Relaxed point defects in AgSrAsO4 (Cmcm)

Each is one defect in a periodic cell, named by the atoms that it adds and removes. Nearby atoms may have rearranged, and its site needn't be the most stable one. Unless it was free, the lattice is the bulk crystal's, which may come from another functional.

As in place of one O atom (Ag12As13O47Sr12, charge +1), loosely relaxed in r2SCAN:
84
Lattice="0 9.6769 0 -9.1502 4.8384 0 0 0 14.411" pbc="T T T"
Sr -5.978 9.665 0.007
O -2.898 2.392 0.576
O -6.175 7.249 0.561
O -9.124 12.266 0.925
Ag -8.969 7.885 1.276
O -1.426 5.135 1.559
Ag -3.097 7.811 1.599
O -7.766 9.985 1.647
Ag -6.051 12.714 1.571
O -7.434 5.098 1.833
O -1.692 9.837 1.804
O -4.723 5.307 1.922
As -0.04 6.044 1.904
As -6.161 6.233 1.929
As -2.892 11.027 1.899
O -4.402 10.287 2.032
O -2.427 2.308 3.337
O -6.336 7.199 3.318
Sr -9.041 13.724 3.448
As -0.432 2.165 3.458
O -0.155 6.474 3.54
Sr -2.921 5.005 3.611
Sr -6.223 9.712 3.639
O -3.181 7.434 3.843
O -6.234 12.215 3.819
As -6.101 3.427 5.263
O -4.684 4.374 5.292
O -7.448 4.484 5.333
As -3.093 8.342 5.273
O -1.668 9.283 5.269
As -0.149 3.533 5.413
O -4.416 9.427 5.364
Ag -6.17 6.644 5.528
O -7.842 9.267 5.475
O -1.453 4.623 5.569
Ag -3 1.742 5.755
Ag -9.111 11.408 5.903
O -3.109 7.31 6.615
O -6.144 12.047 6.587
O -0.166 2.501 6.76
Sr -0.005 0.109 7.113
Sr -6.093 9.679 7.249
Sr -3.188 4.948 7.252
O -6.125 7.273 7.699
O -3.158 2.575 7.844
O -0.007 7.496 7.906
Ag -0.059 3.193 8.84
Ag -6.188 12.758 8.818
Ag -2.981 7.936 8.874
O -1.71 10.124 8.946
O -7.509 5.247 8.99
O -1.405 5.389 9.024
O -4.425 10.088 9.036
O -7.803 10.201 9.035
O -4.797 5.251 9.068
As -6.156 6.281 9.081
As -3.077 11.133 9.12
As -0.02 6.379 9.194
O -6.174 7.238 10.473
O -3.023 2.321 10.571
O -0.018 7.241 10.643
Sr -0.039 0.099 10.782
Sr -3.064 4.823 10.788
Sr -6.114 9.703 10.82
O -9.139 7.497 10.973
O -3.077 7.304 11.106
O -6.084 12.167 11.064
As -9.146 8.339 12.433
As -6.122 3.409 12.472
O -4.808 4.5 12.539
As -3.04 8.224 12.516
O -7.52 4.382 12.576
O -1.381 4.479 12.621
O -1.666 9.236 12.611
O -4.388 9.273 12.601
O -7.796 9.37 12.648
Ag -6.188 6.628 12.708
Ag -2.981 1.75 12.755
Ag -0.044 6.663 12.917
O -9.102 7.136 13.631
O -6.04 12.049 13.824
O -3.046 7.185 13.865
Sr -9.119 4.842 14.396
Sr -3.201 4.783 14.368

As in place of one O atom (Ag12As13O47Sr12, charge +3), loosely relaxed in r2SCAN:
84
Lattice="0 9.6769 0 -9.1502 4.8384 0 0 0 14.411" pbc="T T T"
Sr -6.046 9.729 0.037
O -3.033 2.391 0.416
O -6.071 7.306 0.552
O -9.102 12.075 0.976
Ag -8.741 7.698 1.479
Ag -3.141 7.882 1.545
Ag -6.03 12.764 1.542
O -1.368 4.856 1.671
O -1.62 9.966 1.744
As -2.909 11.057 1.733
O -7.532 5.288 1.76
O -4.773 5.26 1.933
As -6.139 6.284 1.908
O -7.799 9.774 1.882
As -0.067 5.89 2.007
O -4.368 10.28 2.023
O -2.406 2.454 3.152
O -6.318 7.241 3.306
Sr -8.954 13.63 3.348
As -0.669 2.094 3.609
O -0.311 6.435 3.597
Sr -2.977 5.17 3.665
Sr -6.084 9.745 3.726
O -3.236 7.595 3.778
O -6.366 12.277 3.755
As -6.154 3.479 5.211
O -7.457 4.6 5.24
O -1.552 9.296 5.201
O -4.694 4.344 5.258
As -3.036 8.418 5.25
As -0.149 3.63 5.468
Ag -6.173 6.7 5.512
O -7.83 9.304 5.481
O -4.273 9.575 5.453
O -1.482 4.666 5.602
Ag -2.503 1.761 5.772
Ag -0.013 6.63 5.961
O -2.99 7.325 6.543
O -6.326 12.111 6.538
O -0.205 2.511 6.762
Sr -9.067 4.872 7.111
Sr -3.261 4.956 7.269
Sr -6.035 9.746 7.286
O -3.305 2.516 7.698
O -6.042 7.303 7.656
O -0.03 7.462 8.035
Ag -2.965 7.98 8.831
O -1.687 10.221 8.84
Ag -6.178 12.801 8.811
Ag -0.071 3.038 8.962
O -1.408 5.242 8.999
O -7.537 5.356 8.953
O -7.83 10.057 9.02
As -3.098 11.169 9.045
O -4.833 5.252 9.097
As -6.146 6.34 9.063
O -4.403 10.073 9.102
As -0.037 6.238 9.231
O -2.998 2.454 10.426
O -6.16 7.314 10.435
O -0.027 7.029 10.723
Sr -0.065 9.585 10.689
Sr -3.072 4.917 10.838
Sr -6.147 9.729 10.881
O -9.135 7.307 11.106
O -3.081 7.399 11.083
O -6.063 12.199 11.05
As -0.02 3.349 12.55
As -6.136 3.451 12.454
O -7.499 4.476 12.469
As -3.044 8.291 12.513
Ag -2.947 1.818 12.569
O -4.785 4.48 12.603
O -1.699 9.342 12.56
O -1.4 4.352 12.653
Ag -6.213 6.655 12.665
O -7.816 9.221 12.737
O -4.417 9.287 12.686
Ag -0.076 6.489 12.967
O -0.02 2.214 13.821
O -6.23 12.104 13.824
O -2.908 7.228 13.85
Sr -9.106 14.335 14.294
Sr -3.16 4.831 14.392

As in place of one O atom (Ag12As13O47Sr12, charge -1), loosely relaxed in r2SCAN:
84
Lattice="0 9.6769 0 -9.1502 4.8384 0 0 0 14.411" pbc="T T T"
Sr -2.89 4.649 0.052
O -3.446 2.155 0.181
O -5.866 7.339 0.392
As -8.195 9.629 1.32
O -0.001 7.919 1.371
Ag -3.154 7.963 1.438
O -7.47 5.358 1.644
Ag -6.424 12.701 1.614
O -4.773 5.139 1.729
As -6.045 6.282 1.713
O -1.567 10.332 1.705
As -3.034 11.173 1.697
O -1.943 6.016 1.86
O -4.267 10.018 1.991
As -0.309 6.454 2.222
Ag -0.322 2.963 2.357
O -2.924 2.715 2.881
O -6.094 7.185 3.148
Sr -9.132 14.277 3.45
Sr -3.202 5.088 3.702
Sr -6.035 9.593 3.663
O -0.293 6.987 3.848
O -3.361 7.538 3.891
O -6.08 12.103 3.856
O -0.1 2.044 4.544
Ag -2.988 1.86 5.147
As -6.146 3.302 5.308
O -7.469 4.382 5.317
Ag -6.142 6.543 5.279
As -3.081 8.351 5.327
O -1.704 9.357 5.301
O -1.428 4.36 5.412
O -7.812 9.207 5.363
O -4.753 4.277 5.482
As -0.038 3.387 5.587
O -4.399 9.417 5.583
Ag -0.027 6.623 6.035
O -2.898 7.195 6.575
O -6.31 11.909 6.615
Sr -0.015 0.228 7.037
O -9.094 7.541 7.132
Sr -3.053 4.799 7.264
Sr -6.179 9.53 7.258
O -5.917 7.087 7.448
O -3.112 2.362 7.465
O -9.146 12.397 8.144
Ag -3.028 7.927 8.687
Ag -6.108 12.696 8.765
O -7.441 5.23 8.864
As -6.062 6.23 8.908
O -1.707 10.087 8.892
As -3.063 11.127 8.887
O -1.372 5.311 9.041
O -7.795 10.112 9.019
O -4.442 10.119 8.984
O -4.737 5.162 9.06
Ag -0.055 3.083 9.297
As -9.144 11.126 9.299
O -2.988 2.502 10.218
O -6.117 7.331 10.19
Sr -9.109 14.273 10.587
O -2.981 7.35 10.844
Sr -6.105 9.756 10.795
O -9.046 11.781 10.849
Sr -3.046 4.896 10.87
O -5.989 12.232 11.036
O -0.059 2.185 11.281
As -2.924 8.153 12.324
Ag -2.738 1.725 12.37
O -7.378 4.6 12.402
O -4.247 9.238 12.401
As -6.103 3.463 12.457
O -1.202 4.483 12.451
Ag -6.065 6.698 12.519
O -1.554 9.156 12.472
As -9.128 8.128 12.585
O -7.577 8.857 12.571
O -4.674 4.358 12.703
Ag -8.866 11.097 13.432
O -2.952 7.022 13.579
O -6.46 12.061 13.737
O -0.364 2.41 13.961
Sr -9.088 4.919 14.257
Sr -5.59 9.792 14.297

As in place of one O atom (Ag12As13O47Sr12, charge +2, atomic moments summing to 0.7 μB), loosely relaxed in r2SCAN:
84
Lattice="0 9.6769 0 -9.1502 4.8384 0 0 0 14.411" pbc="T T T"
Sr -5.999 9.7 0.016
O -2.882 2.404 0.544
O -6.218 7.284 0.551
O -9.128 12.15 0.923
Ag -8.87 7.864 1.224
O -1.398 4.973 1.635
Ag -3.102 7.839 1.602
Ag -6.039 12.738 1.584
O -7.474 5.14 1.801
O -7.788 9.869 1.763
O -1.631 9.888 1.809
O -4.745 5.337 1.911
As -0.058 5.966 1.946
As -6.185 6.257 1.907
As -2.869 11.039 1.853
O -4.369 10.304 2.036
O -2.361 2.369 3.287
O -6.396 7.214 3.305
As -0.48 2.223 3.414
Sr -8.986 13.677 3.423
Sr -2.974 5.095 3.637
O -0.22 6.471 3.557
Sr -6.149 9.724 3.676
O -3.201 7.52 3.829
O -6.279 12.239 3.806
O -1.618 9.372 5.195
As -6.116 3.438 5.262
O -4.691 4.37 5.29
O -7.458 4.504 5.328
As -3.042 8.423 5.259
As -0.153 3.54 5.44
O -4.357 9.515 5.398
Ag -6.235 6.662 5.512
O -7.844 9.261 5.453
O -1.474 4.6 5.56
Ag -3.031 1.797 5.832
Ag -9.118 11.41 5.882
O -3.008 7.385 6.595
O -6.161 12.047 6.576
O -0.158 2.464 6.744
Sr -0.014 0.064 7.136
Sr -3.21 5.014 7.259
Sr -6.091 9.68 7.274
O -6.08 7.26 7.665
O -3.135 2.641 7.898
O -9.138 12.293 7.888
Ag -0.101 3.151 8.842
Ag -6.185 12.763 8.833
Ag -2.969 7.97 8.91
O -1.718 10.14 8.943
O -7.519 5.267 8.965
O -1.409 5.363 9.015
O -7.813 10.148 9.042
O -4.43 10.121 9.042
O -4.811 5.235 9.075
As -6.154 6.284 9.062
As -3.077 11.159 9.142
As -0.018 6.342 9.178
O -6.174 7.259 10.438
O -3.012 2.324 10.601
O -0.013 7.229 10.613
Sr -0.036 0.078 10.769
Sr -3.074 4.811 10.787
Sr -6.117 9.698 10.837
O -9.14 7.462 10.974
O -3.099 7.285 11.134
O -6.06 12.156 11.086
As -0.01 3.439 12.445
As -6.11 3.418 12.48
O -7.511 4.386 12.546
As -3.053 8.22 12.534
O -1.377 4.447 12.631
O -4.803 4.513 12.56
O -1.673 9.222 12.597
O -4.399 9.267 12.635
Ag -6.185 6.63 12.674
O -7.801 9.294 12.691
Ag -2.976 1.737 12.751
Ag -0.056 6.585 12.828
O -0.001 2.214 13.63
O -3.036 7.199 13.901
O -6.057 12.079 13.854
Sr -3.185 4.801 14.369
Sr -9.113 14.402 14.351

As in place of one Ag atom (Ag11As13O48Sr12, charge +2), loosely relaxed in r2SCAN:
84
Lattice="0 9.6769 0 -9.1502 4.8384 0 0 0 14.411" pbc="T T T"
O -3.006 2.415 0.424
O 0.001 7.044 0.424
O -6.15 7.255 0.423
O -7.5 5.244 1.803
O -4.764 5.244 1.796
As -0.001 6.161 1.826
As -6.13 6.27 1.8
Ag -3.044 7.884 1.791
O -4.384 10.075 1.796
O -1.65 10.085 1.805
As -3.023 11.107 1.801
Ag -6.102 12.72 1.791
O -1.201 4.814 1.85
As -9.146 8.141 1.874
O -7.949 9.655 1.852
O -2.993 2.41 3.186
O 0.001 7.072 3.212
O -6.165 7.25 3.186
Sr 0 0.045 3.609
Sr -3.18 4.85 3.641
Sr -5.965 9.687 3.643
O -0.002 2.81 3.748
O -3.049 7.305 3.972
O -6.099 12.144 3.97
As 0.001 3.584 5.328
Ag -3.038 1.809 5.428
As -6.125 3.422 5.381
O -7.498 4.437 5.359
O -4.777 4.47 5.411
O -1.38 4.566 5.352
Ag -6.115 6.645 5.428
As -3.021 8.259 5.384
O -4.37 9.308 5.414
O -1.65 9.278 5.36
O -7.766 9.401 5.352
Ag -9.144 11.549 5.516
O -0.001 2.411 6.524
O -6.122 12.111 6.75
O -3.024 7.272 6.753
Sr 0 0.017 7.207
Sr -3.078 4.852 7.221
Sr -6.073 9.691 7.221
O -3.033 2.421 7.622
O -6.122 7.261 7.62
O -9.149 12.115 7.658
Ag -0.001 3.051 9.002
O -4.766 5.234 9
O -1.355 5.209 8.996
O -7.498 5.281 9.003
As -6.114 6.282 9.005
As 0 6.253 9.005
Ag -3.01 7.906 9.009
O -7.798 10.044 8.995
O -4.386 10.066 9
O -1.653 10.119 9.003
As -3.04 11.117 9.005
Ag -6.133 12.75 9.008
O -3.049 2.42 10.386
O -6.105 7.261 10.386
O -9.149 12.099 10.363
Sr 0 0.009 10.805
Sr -3.07 4.851 10.793
Sr -6.082 9.691 10.793
O -3.025 7.273 11.258
O -6.123 12.114 11.259
O 0 2.429 11.368
Ag -0.001 6.662 12.514
Ag -3.037 1.807 12.589
As -6.122 3.424 12.629
O -7.492 4.442 12.65
O -4.766 4.463 12.612
O -1.375 4.53 12.632
Ag -6.12 6.644 12.587
As -3.027 8.26 12.628
O -4.384 9.3 12.61
O -1.659 9.283 12.648
O -7.775 9.371 12.632
As 0.001 3.522 12.651
O -3.041 7.297 14.034
O -6.108 12.137 14.035
O -0.001 2.697 14.161
Sr -0.001 0.093 14.388
Sr -3.137 4.844 14.367
Sr -6.011 9.682 14.366

As in place of one Ag atom (Ag11As13O48Sr12, charge +1, atomic moments summing to 0.9 μB), loosely relaxed in r2SCAN:
84
Lattice="0 9.6769 0 -9.1502 4.8384 0 0 0 14.411" pbc="T T T"
O -2.991 2.468 0.422
O -6.047 7.089 0.435
O -0.327 7.234 0.449
O -4.763 5.025 1.797
O -7.497 5.136 1.819
As -6.084 6.111 1.813
Ag -2.886 7.92 1.779
O -1.719 10.097 1.826
O -4.445 10.176 1.786
As -3.056 11.169 1.802
Ag -6.325 12.577 1.809
As -0.016 3.409 1.91
O -1.004 4.952 1.928
O -7.75 9.244 1.869
As -8.906 11.296 1.858
O -2.995 2.472 3.188
O -6.064 7.052 3.226
O -0.297 7.325 3.228
Sr -0.034 0.189 3.637
Sr -3.091 4.931 3.617
Sr -5.945 9.52 3.621
O -9.132 7.648 3.811
O -3.142 7.379 3.99
O -6.176 12.021 4.012
O -7.472 4.447 5.336
O -4.741 4.392 5.336
Ag -3.08 1.848 5.404
As -6.128 3.387 5.358
O -1.37 4.575 5.408
Ag -0.041 6.774 5.441
As -3.035 8.295 5.416
As -9.13 8.444 5.357
O -1.66 9.307 5.404
O -7.758 9.435 5.378
Ag -6.059 6.593 5.481
O -4.373 9.356 5.486
O -9.118 7.26 6.553
O -3.031 7.264 6.754
O -6.118 12.155 6.783
Sr -9.124 4.847 7.212
Sr -3.093 4.838 7.214
Sr -6.102 9.735 7.223
O -3.01 2.414 7.621
O -6.104 7.286 7.636
O -0.007 7.272 7.648
Ag -0.026 3.062 8.891
O -4.763 5.239 8.994
O -1.393 5.245 8.999
O -7.483 5.292 9.005
As -6.103 6.298 9.015
As -0.023 6.271 9.016
Ag -3.021 7.896 9
O -7.823 10.059 8.99
O -4.382 10.063 8.98
O -1.647 10.099 9.003
As -3.03 11.105 9.002
Ag -6.116 12.757 9.026
O -3.062 2.408 10.38
O -6.069 7.263 10.404
O -9.147 12.1 10.387
Sr -3.093 4.838 10.812
Sr -9.13 4.867 10.824
Sr -6.094 9.719 10.777
O -9.134 7.338 11.155
O -3.033 7.279 11.239
O -6.108 12.143 11.257
As -9.13 8.336 12.52
Ag -3.061 1.838 12.613
O -1.359 4.512 12.558
Ag -6.077 6.591 12.585
Ag -0.018 6.686 12.612
As -3.047 8.286 12.597
O -4.396 9.334 12.562
O -1.674 9.301 12.622
O -7.775 9.381 12.551
As -6.123 3.388 12.677
O -7.468 4.445 12.683
O -4.728 4.38 12.719
O -9.097 7.408 13.934
O -3.125 7.336 14.003
O -6.208 12.023 14.024
Sr -0.04 0.142 14.406
Sr -3.002 4.9 14.406
Sr -6.045 9.526 14.379

As in place of one Sr atom (Ag12As13O48Sr11, charge +1), loosely relaxed in r2SCAN:
84
Lattice="0 9.6769 0 -9.1502 4.8384 0 0 0 14.411" pbc="T T T"
O -9.139 12.012 0.055
O -2.932 2.456 0.541
O -6.217 7.268 0.503
Ag -0.01 2.842 1.329
O -1.375 5.305 1.616
O -7.772 10.142 1.622
As -9.148 11.113 1.608
O -4.674 5.248 1.728
O -4.483 10.095 1.729
O -7.385 5.094 1.832
As -6.093 6.2 1.834
O -1.774 9.955 1.863
As -3.07 11.053 1.861
Ag -3.076 7.885 2.147
Ag -6.057 12.715 2.149
O -0.004 7.417 2.838
O -3.162 2.291 3.284
O -6.034 7.127 3.25
Sr -3.017 4.729 3.512
Sr -6.129 9.564 3.518
O -0.015 2.637 3.64
Sr -9.146 4.982 3.59
O -2.952 7.08 4.295
O -6.221 11.916 4.305
Ag -9.142 11.419 4.99
As -0.004 3.372 5.169
O -4.744 4.424 5.313
O -1.365 4.388 5.344
O -7.785 9.216 5.339
O -4.408 9.257 5.327
O -7.477 4.449 5.443
O -1.672 9.281 5.437
As -6.115 3.423 5.524
As -3.035 8.256 5.524
Ag -3.031 1.784 5.58
Ag -6.119 6.629 5.556
O -0.004 2.189 6.393
O -3.108 7.45 7.011
O -6.022 12.301 7.014
Sr -3.047 4.978 7.089
Sr -6.11 9.827 7.091
O -9.139 11.855 7.22
Sr -0.003 9.513 7.289
O -2.92 2.572 7.8
O -6.218 7.414 7.775
Ag -9.143 7.947 8.528
As -9.149 11.147 8.75
O -4.75 5.296 8.927
O -4.396 10.12 8.919
O -1.376 5.316 8.974
O -7.771 10.158 8.984
O -7.471 5.325 9.114
As -6.095 6.337 9.076
O -1.677 10.149 9.129
As -3.052 11.16 9.092
Ag -2.957 7.952 9.234
Ag -6.192 12.807 9.229
O -0.006 7.595 9.876
O -5.948 7.198 10.543
O -3.219 2.331 10.565
Sr -3.106 4.794 10.71
Sr -6.031 9.659 10.719
O -0.008 2.69 10.839
Sr -9.141 5.079 10.89
O -6.422 12.051 11.444
O -2.753 7.188 11.457
Ag 0 6.499 11.92
As -0.003 3.446 12.353
O -1.368 4.477 12.512
O -7.782 9.309 12.511
O -5.042 4.529 12.578
O -4.099 9.371 12.58
Ag -6.279 6.685 12.737
Ag -2.851 1.84 12.778
As -6.23 3.34 12.816
As -2.917 8.175 12.816
O -1.322 9.019 12.93
O -7.815 4.201 12.952
O -0.013 2.229 13.546
O -3.115 7.326 14.239
O -6.023 12.148 14.225
Sr -3.115 4.834 14.313
Sr -6.036 9.655 14.318
As -9.148 13.854 14.285

Ag in place of one Sr atom (Ag25As24O96Sr23, charge -1), relaxed in r2SCAN:
168
Lattice="12.2002 0 7.2055 12.2002 0 -7.2055 -3.0501 14.5153 7.2055" pbc="T T T"
O 10.478 0.39 -5.416
O 13.922 0.382 -5.417
O 9.123 2.401 -4.011
Sr 6.1 -0.001 -3.603
O 12.201 2.426 -3.212
Ag 9.164 1.794 -1.794
Ag 15.234 1.788 -1.795
As 6.099 3.426 -1.803
As 12.2 3.403 -1.833
O 10.837 4.439 -1.82
O 13.564 4.438 -1.819
O 7.464 4.458 -1.805
Ag 12.199 6.622 -1.807
As 9.147 8.266 -1.806
O 10.514 9.29 -1.806
O 6.116 2.446 -0.422
O 12.2 2.432 -0.445
O 18.282 2.443 -0.419
O 9.149 7.279 -0.427
O 15.254 7.264 -0.417
Sr 6.117 0 -0.002
Sr 12.2 -0.001 0
Sr 9.155 4.838 -0.01
Sr 15.245 4.826 -0.005
Sr 6.103 9.674 0.002
Sr 12.196 9.669 0.001
O 3.09 2.431 0.441
O 9.167 2.401 0.439
O 15.233 2.393 0.437
O 21.306 2.437 0.442
O 6.102 7.236 0.414
O 12.203 7.232 0.408
O 9.154 12.092 0.457
Ag 0.005 2.946 1.738
O 4.453 0.407 1.79
O 7.799 0.386 1.808
O 10.533 0.387 1.826
O 13.867 0.385 1.826
O 16.6 0.383 1.81
O 19.949 0.412 1.793
As 3.07 1.418 1.799
As 9.167 1.414 1.821
As 15.233 1.411 1.821
As 21.33 1.426 1.801
Ag 6.104 3.039 1.801
Ag 12.2 3.042 1.759
Ag 18.297 3.044 1.801
O 1.368 5.222 1.804
O 4.741 5.228 1.798
O 7.469 5.229 1.795
O 10.834 5.235 1.795
O 13.567 5.234 1.796
O 16.931 5.236 1.796
O 19.658 5.239 1.798
As 6.104 6.26 1.797
As 12.201 6.263 1.797
As 18.294 6.269 1.797
Ag 3.048 7.875 1.808
Ag 9.149 7.873 1.802
Ag 15.25 7.877 1.803
O 7.789 10.04 1.802
O 10.514 10.038 1.803
O 4.411 10.053 1.801
O 13.89 10.055 1.798
O 16.615 10.059 1.801
As 9.153 11.085 1.812
As 15.25 11.091 1.799
Ag 12.081 12.749 1.751
Ag 6.215 12.753 1.756
O 3.077 2.391 3.194
O 9.152 2.388 3.205
O 15.248 2.39 3.202
O 0.002 7.232 3.185
O 6.104 7.241 3.178
O 12.201 7.248 3.174
O 18.292 7.249 3.179
O 9.151 12.01 3.234
O 3.055 12.067 3.184
O 15.245 12.069 3.181
Sr 9.148 14.48 3.485
Sr 6.099 0 3.602
Sr 3.056 4.82 3.592
Sr 9.151 4.823 3.601
Sr 15.246 4.827 3.602
Sr 21.346 4.833 3.592
Sr 0.005 9.679 3.613
Sr 6.103 9.687 3.602
Sr 12.197 9.692 3.603
Sr 18.294 9.694 3.613
Sr 12.199 0.032 3.72
O 6.104 2.446 4.024
O 18.295 2.447 4.022
O 12.199 2.504 3.97
O 3.058 7.265 4.026
O 9.147 7.267 4.031
O 15.245 7.273 4.027
O 21.347 7.28 4.02
O 6.102 12.125 4.003
O 12.197 12.126 3.999
O 18.272 12.123 4.014
Ag 15.136 1.76 5.449
As 6.099 3.423 5.406
As 12.197 3.43 5.391
O 4.735 4.456 5.404
O 7.459 4.46 5.408
O 10.837 4.477 5.4
O 13.561 4.473 5.402
O 16.939 4.462 5.404
Ag 6.1 6.638 5.403
Ag 12.2 6.642 5.403
Ag 18.302 6.639 5.397
As 3.056 8.245 5.408
As 9.148 8.252 5.408
As 15.245 8.255 5.407
O 1.692 9.275 5.407
O 4.419 9.278 5.409
O 7.782 9.281 5.409
O 10.515 9.279 5.41
O 13.88 9.286 5.409
O 16.608 9.286 5.407
O 19.982 9.292 5.4
Ag 3.053 11.47 5.404
Ag 9.15 11.473 5.445
Ag 15.245 11.476 5.404
As 0.02 13.087 5.402
As 6.116 13.103 5.385
As 12.182 13.1 5.384
As 18.279 13.097 5.407
O 1.401 14.101 5.41
O 4.749 14.131 5.396
O 7.482 14.13 5.38
O 10.816 14.126 5.379
O 13.55 14.127 5.397
O 16.897 14.109 5.414
Ag 9.26 1.765 5.452
Ag 21.35 11.566 5.467
O 12.194 2.424 6.747
O 9.146 7.283 6.796
O 15.247 7.28 6.791
O 0.043 12.077 6.762
O 6.116 12.121 6.769
O 12.182 12.113 6.765
O 18.256 12.084 6.766
Ag 12.202 0.004 7.203
Sr 9.155 4.845 7.204
Sr 15.246 4.841 7.202
Sr 6.105 9.689 7.211
Sr 12.194 9.676 7.215
Sr 15.232 14.514 7.207
O 12.2 7.234 7.632
O 6.096 7.25 7.623
O 3.068 12.071 7.624
O 9.15 12.081 7.65
O 15.233 12.068 7.627
O 10.836 5.223 9.01
As 12.203 6.247 9.011
Ag 9.151 7.891 9.012
O 7.786 10.075 9.025
O 10.514 10.073 9.026
O 13.886 10.055 9.009
As 9.151 11.11 9.038
As 15.251 11.089 9.007
Ag 6.115 12.726 9.002
Ag 12.185 12.72 8.998
O 9.149 12.087 10.418
O 12.227 12.112 11.215
O 7.427 14.132 12.625
O 10.873 14.125 12.619
